Relaxed structures from a DFT study of these cases:
- an inhibitor layer of 1,3-diisopropylimidazol-2-ylidene (bound by IiPr → IiPr*) on bare Cu(111)
- a full inhibitor layer of 1,3-diisopropylimidazol-2-ylidene (bound by IiPr → IiPr*) on bare Cu(111)

They can include metastable forms and reference structures, such as a clean host or a free molecule. Learned potentials proposed many of the starting structures, and made any amorphous part.

A slab (C9Cu108H16N2), relaxed in r2SCAN+rVV10 with the first 54 atoms held:
135
Lattice="13.0813 0 0 -6.5407 11.3288 0 0 0 25" pbc="T T F"
Cu 2.907 0 6
Cu 7.267 0 6
Cu 11.628 0 6
Cu 0.727 1.259 6
Cu 5.087 1.259 6
Cu 9.448 1.259 6
Cu -1.454 2.518 6
Cu 2.907 2.518 6
Cu 7.267 2.518 6
Cu 0.727 3.776 6
Cu 5.087 3.776 6
Cu 9.448 3.776 6
Cu -1.454 5.035 6
Cu 2.907 5.035 6
Cu 7.267 5.035 6
Cu -3.634 6.294 6
Cu 0.727 6.294 6
Cu 5.087 6.294 6
Cu -1.454 7.553 6
Cu 2.907 7.553 6
Cu 7.267 7.553 6
Cu -3.634 8.811 6
Cu 0.727 8.811 6
Cu 5.087 8.811 6
Cu -5.814 10.07 6
Cu -1.453 10.07 6
Cu 2.907 10.07 6
Cu 1.454 0 8.056
Cu 5.814 0 8.056
Cu 10.174 0 8.056
Cu -0.727 1.259 8.056
Cu 3.634 1.259 8.056
Cu 7.994 1.259 8.056
Cu 1.454 2.518 8.056
Cu 5.814 2.518 8.056
Cu 10.174 2.518 8.056
Cu -0.727 3.776 8.056
Cu 3.634 3.776 8.056
Cu 7.994 3.776 8.056
Cu -2.907 5.035 8.056
Cu 1.454 5.035 8.056
Cu 5.814 5.035 8.056
Cu -0.727 6.294 8.056
Cu 3.634 6.294 8.056
Cu 7.994 6.294 8.056
Cu -2.907 7.553 8.056
Cu 1.454 7.553 8.056
Cu 5.814 7.553 8.056
Cu -5.087 8.811 8.056
Cu -0.727 8.811 8.056
Cu 3.634 8.811 8.056
Cu -2.907 10.07 8.056
Cu 1.454 10.07 8.056
Cu 5.814 10.07 8.056
Cu 8.734 0.007 10.14
Cu 2.178 1.246 10.096
Cu 10.864 1.236 10.139
Cu 6.535 1.254 10.091
Cu -0.003 2.502 10.083
Cu 4.353 2.509 10.096
Cu 2.179 3.765 10.093
Cu 6.54 3.762 10.101
Cu 10.887 3.765 10.086
Cu -0.006 5.022 10.09
Cu 4.356 5.022 10.1
Cu 8.71 5.02 10.095
Cu -2.192 6.285 10.091
Cu 2.173 6.281 10.098
Cu 6.533 6.282 10.1
Cu -0.011 7.532 10.091
Cu 4.354 7.538 10.099
Cu 8.711 7.54 10.099
Cu -2.191 8.796 10.093
Cu 2.173 8.801 10.092
Cu 6.535 8.797 10.101
Cu -4.369 10.058 10.101
Cu -0.007 10.053 10.08
Cu 4.356 10.055 10.097
Cu -2.187 11.317 10.095
Cu 6.528 11.317 10.1
Cu 8.729 2.472 10.159
Cu 0.722 1.238 12.126
Cu 5.066 1.242 12.131
Cu 2.895 2.5 12.137
Cu 7.244 2.504 12.147
Cu 11.629 2.508 12.065
Cu 0.727 3.765 12.119
Cu 5.073 3.759 12.142
Cu 9.432 3.777 12.124
Cu -1.46 5.034 12.111
Cu 2.897 5.018 12.14
Cu 7.255 5.02 12.14
Cu 0.716 6.274 12.14
Cu 5.075 6.275 12.14
Cu 9.437 6.281 12.137
Cu -1.465 7.536 12.14
Cu 2.895 7.529 12.138
Cu 7.258 7.533 12.143
Cu -3.645 8.792 12.14
Cu 0.712 8.781 12.108
Cu 5.081 8.785 12.141
Cu -1.474 10.044 12.123
Cu 2.91 10.034 12.117
Cu 7.26 10.05 12.143
Cu -3.644 11.31 12.142
Cu 0.697 11.312 12.069
Cu 5.081 11.297 12.141
Cu 9.436 1.24 12.57
H 11.357 2.841 13.962
H 0.99 10.946 13.973
C 9.454 1.222 14.571
H -0.2 1.25 15.127
C 11.379 2.806 15.065
H 0.436 2.898 15.093
H 0.495 8.882 15.15
C 0.995 10.962 15.075
H 6.042 1.194 15.165
H 10.119 4.557 15.218
H -1.228 4.891 15.168
H 2.234 9.192 15.166
H -1.142 10.878 15.195
N 8.639 0.529 15.425
N 10.295 1.89 15.421
C -0.354 2.264 15.502
C 1.271 9.544 15.542
C 6.207 0.188 15.556
C -1.986 4.211 15.564
H 6.158 0.219 16.647
H -0.258 2.26 16.59
H 1.265 9.468 16.632
C 8.967 0.76 16.74
C 10.008 1.619 16.737
H -1.956 4.263 16.656
H 10.564 2.053 17.549
H 8.439 0.299 17.555
